Relaxed crystal structures

Cs2GeSe4 (C2/m), relaxed in r2SCAN+rVV10:
{"group": "C2/m", "cell": {"a": 15.291, "b": 7.615, "c": 10.082, "beta": 121.8}, "sites": [["Cs", "4i", 0.0897, 0, 0.3555], ["Cs", "4i", 0.3406, 0, 0.2157], ["Ge", "4i", 0.3415, 0, 0.7966], ["Se", "4i", 0.1819, 0, 0.7688], ["Se", "4i", 0.3737, 0, 0.5996], ["Se", "8j", 0.0864, 0.2489, 0.0319]]}

HgGeSe3 (C2221), relaxed in r2SCAN+rVV10:
{"group": "C222_1", "cell": {"a": 15.47, "b": 6.074, "c": 5.877}, "sites": [["Ge", "4a", 0.0755, 0, 0], ["Hg", "4a", 0.759, 0, 0], ["Se", "4b", 0, 0.2401, 0.25], ["Se", "8c", 0.1459, 0.7422, 0.2384]]}

CsInSe2 (I-42d), relaxed in r2SCAN+rVV10:
{"group": "I-42d", "cell": {"a": 7.96, "c": 8.855}, "sites": [["In", "4a", 0, 0, 0], ["Cs", "4b", 0, 0, 0.5], ["Se", "8d", 0.1561, 0.25, 0.125]]}

Hg2GeSe4 (Pc), relaxed in r2SCAN+rVV10:
{"group": "Pn", "cell": {"a": 8.041, "b": 6.926, "c": 6.656, "beta": 90.66}, "sites": [["Ge", "2a", 0, 0.1698, 0], ["Hg", "2a", 0.4999, 0.1492, 0.0037], ["Hg", "2a", 0.2542, 0.675, 0.0015], ["Se", "2a", 0.0401, 0.206, 0.353], ["Se", "2a", 0.9672, 0.8423, 0.9035], ["Se", "2a", 0.769, 0.3623, 0.902], ["Se", "2a", 0.2284, 0.314, 0.8367]]}

HgGeSe3 (C222), relaxed in r2SCAN+rVV10:
{"group": "C222", "cell": {"a": 15.514, "b": 5.795, "c": 6.049}, "sites": [["Hg", "2a", 0, 0, 0], ["Hg", "2c", 0.5, 0, 0.5], ["Ge", "4e", 0.3264, 0, 0], ["Se", "4k", 0.25, 0.25, 0.2431], ["Se", "8l", 0.1059, 0.7525, 0.2559]]}

Hg2GeSe4 (I-42m), relaxed in r2SCAN+rVV10:
{"group": "I-42m", "cell": {"a": 6.027, "c": 10.724}, "sites": [["Ge", "2a", 0, 0, 0], ["Hg", "4d", 0, 0.5, 0.25], ["Se", "8i", 0.2472, 0.2472, 0.1014]]}

Hg2GeSe4 (Pmn21), relaxed in r2SCAN+rVV10:
{"group": "Pmn2_1", "cell": {"a": 8.239, "b": 6.959, "c": 6.633}, "sites": [["Ge", "2a", 0, 0.1828, 0], ["Hg", "4b", 0.2435, 0.6938, 0.0026], ["Se", "2a", 0, 0.1206, 0.3509], ["Se", "2a", 0, 0.8827, 0.8283], ["Se", "4b", 0.2522, 0.3203, 0.905]]}

Cs2Hg3Se4 (C222), relaxed in r2SCAN+rVV10:
{"group": "C222", "cell": {"a": 14.279, "b": 6.337, "c": 6.33}, "sites": [["Hg", "2b", 0, 0.5, 0], ["Hg", "2c", 0.5, 0, 0.5], ["Hg", "2d", 0, 0, 0.5], ["Cs", "4k", 0.25, 0.25, 0.75], ["Se", "8l", 0.1101, 0.2521, 0.252]]}
